Relaxed structures: P3121 BeF2(10-11) on I-42d CuGaSe2(110)

3 cells of BeF2(10-11) on 2 of CuGaSe2(110), with [11-2-3] along [1-11]; the film is strained by −0.4% and −2.1% in the plane and +0.6% along its normal. The learned potential PET-MAD placed the film on the substrate, for up to three pairs of terminations. DFT then relaxed up to 6 Å on each side of the interface, with the rest of the substrate held and the rest of the film rigid, and the same atoms of each slab alone.

The interface (54 Be, 24 Cu, 108 F, 24 Ga and 48 Se atoms), relaxed in r2SCAN+rVV10:
258
Lattice="6.7912 0 0 2.4254 12.8617 0 0 0 56" pbc="T T F"
Se 3.39 2.473 6.969
Se 7.999 8.904 6.969
Se 5.645 5.7 7.311
Se 3.462 12.131 7.311
Ga 3.076 0.388 7.89
Cu 5.298 3.41 7.915
Ga 7.685 6.819 7.89
Cu 3.115 9.841 7.915
Cu 2.5 3.028 9.111
Cu 7.108 9.459 9.111
Ga 6.724 0.004 9.309
Se 6.889 2.422 9.324
Se 2.306 5.522 9.319
Ga 4.541 6.434 9.309
Se 4.706 8.853 9.324
Se 6.915 11.953 9.319
Se 3.437 2.401 11.255
Ga 5.724 3.226 11.279
Se 5.72 5.647 11.299
Cu 7.997 6.423 11.264
Se 8.046 8.832 11.255
Ga 3.541 9.657 11.279
Se 3.537 12.078 11.299
Cu 5.814 12.854 11.264
Se 2.343 5.639 13.243
Se 6.952 12.07 13.243
Cu 0 0 13.258
Se 6.813 2.399 13.273
Ga 2.304 3.215 13.258
Cu 4.608 6.431 13.258
Se 4.63 8.83 13.273
Ga 6.912 9.646 13.258
Ga 3.396 0 15.236
Cu 5.7 3.215 15.236
Se 5.721 5.615 15.22
Ga 1.213 6.431 15.236
Cu 3.517 9.646 15.236
Se 3.538 12.045 15.22
Se 3.435 2.424 15.251
Se 8.043 8.855 15.251
Ga 0 0 17.214
Se 6.831 2.424 17.198
Cu 2.304 3.215 17.214
Se 2.326 5.615 17.229
Ga 4.608 6.431 17.214
Se 4.647 8.855 17.198
Cu 6.912 9.646 17.214
Se 6.934 12.045 17.229
Cu 3.396 0 19.192
Se 3.417 2.399 19.176
Ga 5.7 3.215 19.192
Se 5.739 5.639 19.207
Cu 1.213 6.431 19.192
Se 8.025 8.83 19.176
Ga 3.517 9.646 19.192
Se 3.556 12.07 19.207
Cu 0 0 21.169
Se 6.813 2.399 21.185
Ga 2.304 3.215 21.169
Se 2.343 5.639 21.154
Cu 4.608 6.431 21.169
Se 4.63 8.83 21.185
Ga 6.912 9.646 21.169
Se 6.952 12.07 21.154
Ga 3.396 0 23.147
Cu 5.7 3.215 23.147
Se 5.721 5.615 23.132
Ga 1.213 6.431 23.147
Cu 3.517 9.646 23.147
Se 3.538 12.045 23.132
Se 3.435 2.424 23.163
Se 8.043 8.855 23.163
Se 6.809 2.416 25.097
Se 2.331 5.561 25.093
Ga 4.583 6.443 25.091
Se 4.647 8.871 25.128
Cu 6.898 9.709 25.091
Ga 2.456 12.854 25.144
Cu 2.307 3.141 25.176
Se 6.94 12.095 25.192
Se 5.734 5.628 27.042
Cu 1.254 6.4 27.019
Se 8.053 8.807 26.999
Ga 5.615 3.203 27.06
Ga 3.502 9.691 27.116
Se 3.683 12.095 27.127
Se 3.355 2.337 27.193
Cu 6.073 12.767 27.383
Cu 6.398 0.114 28.533
Cu 4.086 6.439 28.468
Ga 2.025 3.505 28.86
Ga 6.941 9.703 28.901
Se 6.661 2.44 29.06
Se 4.699 8.707 29.057
Se 1.995 5.81 29.159
Se 6.959 11.961 29.442
F 7.648 8.664 30.471
F 2.503 3.184 30.846
F 2.127 0.244 31.088
Be 4.372 9.133 31.308
F 3.558 10.389 31.554
F 4.396 1.419 31.77
F 3.223 5.464 31.819
Be 6.225 4.923 31.935
F 5.591 6.264 31.894
Be 7.282 8.997 31.927
F 6.91 1.976 31.992
Be 2.368 4.195 31.972
F 3.648 7.924 31.952
F 5.74 9.212 31.998
Be 1.032 0.751 32.096
F 5.284 3.787 32.084
F 7.658 4.734 32.149
Be 3.246 0.493 32.19
F 7.923 10.347 32.281
Be 5.47 2.262 32.448
Be 4.099 6.536 32.415
F 2.475 12.473 32.405
Be 2.507 10.942 32.535
F 2.145 1.152 33.119
F 7.714 7.984 33.058
F 6.229 12.246 33.121
F 2.748 3.627 33.355
F 4.124 6.365 33.947
F 5.338 2.118 33.985
F 2.86 10.622 34.007
Be 7.761 7.889 34.62
Be 6.321 12.152 34.678
Be 2.529 3.634 34.877
F 6.228 4.278 34.865
F 4.727 8.575 34.904
F 0.823 0.05 34.978
F 6.894 6.675 35.08
F 7.773 11.93 35.144
Be 5.327 3.054 35.22
Be 3.893 7.307 35.16
F 2.398 7.709 35.19
F 5.452 10.963 35.152
Be 2.492 11.584 35.162
F 1.633 2.46 35.306
F 1.833 4.934 35.335
F 7.146 9.146 35.274
F 3.317 0.549 35.383
F 3.911 3.564 35.548
Be 7.147 5.26 35.643
Be 5.684 9.528 35.641
Be 1.846 0.971 35.663
F 5.819 2.329 36.475
F 4.364 6.617 36.475
F 2.909 10.904 36.475
F 1.534 0.828 37.163
F 6.87 5.116 37.163
F 5.415 9.403 37.163
Be 5.523 2.287 37.996
Be 4.068 6.574 37.996
Be 2.613 10.862 37.996
F 2.346 3.004 38.075
F 7.682 7.291 38.075
F 6.226 11.578 38.075
F 4.596 1.09 38.317
F 3.141 5.377 38.317
F 8.477 9.664 38.317
Be 1.51 1.744 38.404
Be 6.846 6.031 38.404
Be 5.391 10.318 38.404
F 4.804 3.561 38.464
F 3.349 7.848 38.464
F 8.685 12.136 38.464
F 6.859 2.175 38.747
F 5.404 6.462 38.747
F 3.949 10.75 38.747
Be 3.342 3.928 38.799
Be 1.887 8.215 38.799
Be 7.223 12.503 38.799
F 2.065 1.002 39.638
F 7.401 5.289 39.638
F 5.946 9.577 39.638
F 3.116 3.788 40.326
F 1.661 8.076 40.326
F 6.997 12.363 40.326
Be 1.769 0.96 41.158
F 5.383 1.677 41.237
Be 7.105 5.247 41.158
F 3.928 5.964 41.237
Be 5.65 9.535 41.158
F 2.472 10.251 41.237
F 6.178 4.05 41.48
F 4.723 8.337 41.48
F 3.267 12.624 41.48
Be 4.547 0.417 41.566
F 1.05 2.234 41.627
Be 3.092 4.704 41.566
F 6.386 6.521 41.627
Be 8.428 8.991 41.566
F 4.931 10.808 41.627
F 3.105 0.848 41.91
F 1.65 5.135 41.91
F 6.986 9.422 41.91
Be 6.379 2.601 41.962
Be 4.924 6.888 41.962
Be 3.469 11.175 41.962
F 3.647 3.962 42.8
F 2.191 8.249 42.8
F 7.527 12.537 42.8
F 6.153 2.461 43.488
F 4.698 6.748 43.488
F 3.243 11.036 43.488
F 1.575 0.387 44.316
Be 3.317 3.911 44.309
F 6.911 4.674 44.316
Be 1.861 8.198 44.309
F 5.456 8.961 44.316
Be 7.197 12.486 44.309
F 2.395 2.722 44.615
F 7.731 7.009 44.615
F 6.276 11.296 44.615
Be 6.129 3.409 44.706
Be 4.674 7.696 44.706
Be 3.219 11.983 44.706
F 4.047 0.892 44.783
F 2.592 5.179 44.783
F 7.928 9.467 44.783
Be 2.57 1.27 45.108
F 4.66 3.795 45.095
Be 1.115 5.557 45.108
F 3.205 8.082 45.095
Be 6.451 9.844 45.108
F 8.541 12.369 45.095
F 6.74 2.752 45.957
F 5.285 7.039 45.957
F 3.83 11.326 45.957
F 2.28 1.081 46.592
F 7.616 5.368 46.592
F 6.161 9.655 46.592
F 5.443 1.31 47.487
Be 6.421 2.536 47.457
F 3.031 3.239 47.529
F 3.988 5.597 47.487
Be 4.966 6.823 47.457
F 1.576 7.526 47.529
F 2.533 9.884 47.487
Be 3.51 11.11 47.457
F 6.912 11.813 47.529
Be 4.136 4.154 47.747
Be 2.681 8.442 47.747
Be 8.017 12.729 47.747
Be 2.343 1.834 47.993
F 5.532 3.695 48.015
Be 7.679 6.121 47.993
F 4.077 7.982 48.015
Be 6.224 10.409 47.993
F 2.621 12.269 48.015
F 0.853 2.264 48.286
F 6.188 6.551 48.286
F 4.733 10.839 48.286
F 3.08 1.144 49.013
F 1.625 5.431 49.013
F 6.961 9.718 49.013

The strained slab of P3121 BeF2(10-11) alone (54 Be and 108 F atoms), relaxed in r2SCAN+rVV10:
162
Lattice="6.7912 0 0 2.4254 12.8617 0 0 0 32" pbc="T T F"
F 2.345 3.246 6.974
F 7.431 7.75 6.96
F 2.242 0.158 7.088
F 6.842 1.852 7.729
F 3.246 5.558 7.741
F 4.363 1.452 7.832
F 8.411 9.98 7.828
Be 1.036 0.707 7.95
Be 2.383 4.249 7.992
F 5.406 3.79 8.082
F 3.926 7.996 8.091
Be 7.616 8.634 8.069
F 4.075 10.482 8.087
Be 4.772 9.2 8.249
Be 3.227 0.536 8.256
Be 6.287 4.969 8.267
F 2.497 12.375 8.261
Be 5.52 2.255 8.403
F 0.936 4.891 8.382
F 5.573 6.235 8.504
Be 2.612 10.878 8.536
Be 4.027 6.514 8.588
F 6.177 9.207 8.617
F 2.035 1.138 9.09
F 6.269 12.291 9.195
F 2.845 3.724 9.414
F 8.19 7.986 9.401
F 5.489 2.132 9.973
F 3.691 6.435 10.09
F 2.562 10.634 10.067
Be 6.268 12.168 10.751
Be 2.545 3.636 10.905
F 6.211 4.312 10.916
Be 7.841 7.926 10.891
F 4.655 8.577 10.941
F 0.746 0.043 11.029
Be 5.356 3.032 11.241
F 6.93 6.701 11.208
F 5.374 10.958 11.159
F 1.602 2.466 11.309
Be 3.765 7.353 11.325
Be 2.379 11.604 11.258
F 3.234 0.564 11.404
F 1.839 4.908 11.442
F 7.086 9.18 11.369
F 7.673 11.976 11.359
F 3.922 3.486 11.584
Be 1.77 0.984 11.702
Be 7.158 5.26 11.714
F 2.359 7.84 11.708
Be 5.626 9.536 11.695
F 5.806 2.322 12.535
F 4.351 6.609 12.535
F 2.896 10.897 12.535
F 1.522 0.821 13.223
F 6.857 5.108 13.223
F 5.402 9.396 13.223
Be 5.511 2.28 14.055
F 2.333 2.997 14.135
Be 4.055 6.567 14.055
F 7.669 7.284 14.135
Be 2.6 10.854 14.055
F 6.214 11.571 14.135
F 4.583 1.083 14.377
F 3.128 5.37 14.377
F 8.464 9.657 14.377
Be 1.497 1.737 14.464
F 4.792 3.554 14.524
Be 6.833 6.024 14.464
F 3.336 7.841 14.524
Be 5.378 10.311 14.464
F 8.672 12.128 14.524
F 6.847 2.168 14.807
F 5.391 6.455 14.807
F 3.936 10.742 14.807
Be 3.33 3.921 14.859
Be 1.874 8.208 14.859
Be 7.21 12.495 14.859
F 2.052 0.995 15.697
F 7.388 5.282 15.697
F 5.933 9.57 15.697
F 3.103 3.781 16.386
F 1.648 8.069 16.386
F 6.984 12.356 16.386
Be 1.756 0.953 17.218
Be 7.093 5.24 17.218
Be 5.637 9.527 17.218
F 5.37 1.669 17.297
F 3.915 5.957 17.297
F 2.46 10.244 17.297
F 6.165 4.043 17.539
F 4.71 8.33 17.539
F 3.255 12.617 17.539
Be 4.534 0.409 17.626
Be 3.079 4.697 17.626
Be 8.415 8.984 17.626
F 1.037 2.227 17.687
F 6.373 6.514 17.687
F 4.918 10.801 17.687
F 3.092 0.841 17.97
Be 6.367 2.594 18.021
F 1.637 5.128 17.97
Be 4.911 6.881 18.021
F 6.973 9.415 17.97
Be 3.456 11.168 18.021
F 3.634 3.955 18.86
F 2.179 8.242 18.86
F 7.515 12.53 18.86
F 6.14 2.454 19.548
F 4.685 6.741 19.548
F 3.23 11.029 19.548
F 1.562 0.379 20.375
Be 3.304 3.904 20.369
F 6.898 4.667 20.375
Be 1.849 8.191 20.369
F 5.443 8.954 20.375
Be 7.185 12.479 20.369
F 2.382 2.715 20.675
F 7.718 7.002 20.675
F 6.263 11.289 20.675
F 4.034 0.885 20.843
Be 6.116 3.401 20.765
F 2.579 5.172 20.843
Be 4.661 7.689 20.765
F 7.915 9.459 20.843
Be 3.206 11.976 20.765
Be 2.557 1.262 21.168
F 4.648 3.787 21.155
Be 1.102 5.55 21.168
F 3.192 8.075 21.155
Be 6.438 9.837 21.168
F 8.528 12.362 21.155
F 6.728 2.745 22.017
F 5.272 7.032 22.017
F 3.817 11.319 22.017
F 2.267 1.073 22.652
F 7.603 5.361 22.652
F 6.148 9.648 22.652
F 5.431 1.302 23.546
Be 6.408 2.529 23.517
F 3.975 5.59 23.546
Be 4.953 6.816 23.517
F 2.52 9.877 23.546
Be 3.498 11.103 23.517
F 3.018 3.232 23.589
F 1.563 7.519 23.589
F 6.899 11.806 23.589
Be 4.123 4.147 23.807
Be 2.668 8.434 23.807
Be 8.004 12.722 23.807
Be 2.33 1.827 24.053
F 5.519 3.688 24.075
Be 7.666 6.114 24.053
F 4.064 7.975 24.075
Be 6.211 10.401 24.053
F 2.608 12.262 24.075
F 0.84 2.257 24.346
F 6.176 6.544 24.346
F 4.72 10.831 24.346
F 3.067 1.137 25.072
F 1.612 5.424 25.072
F 6.948 9.711 25.072
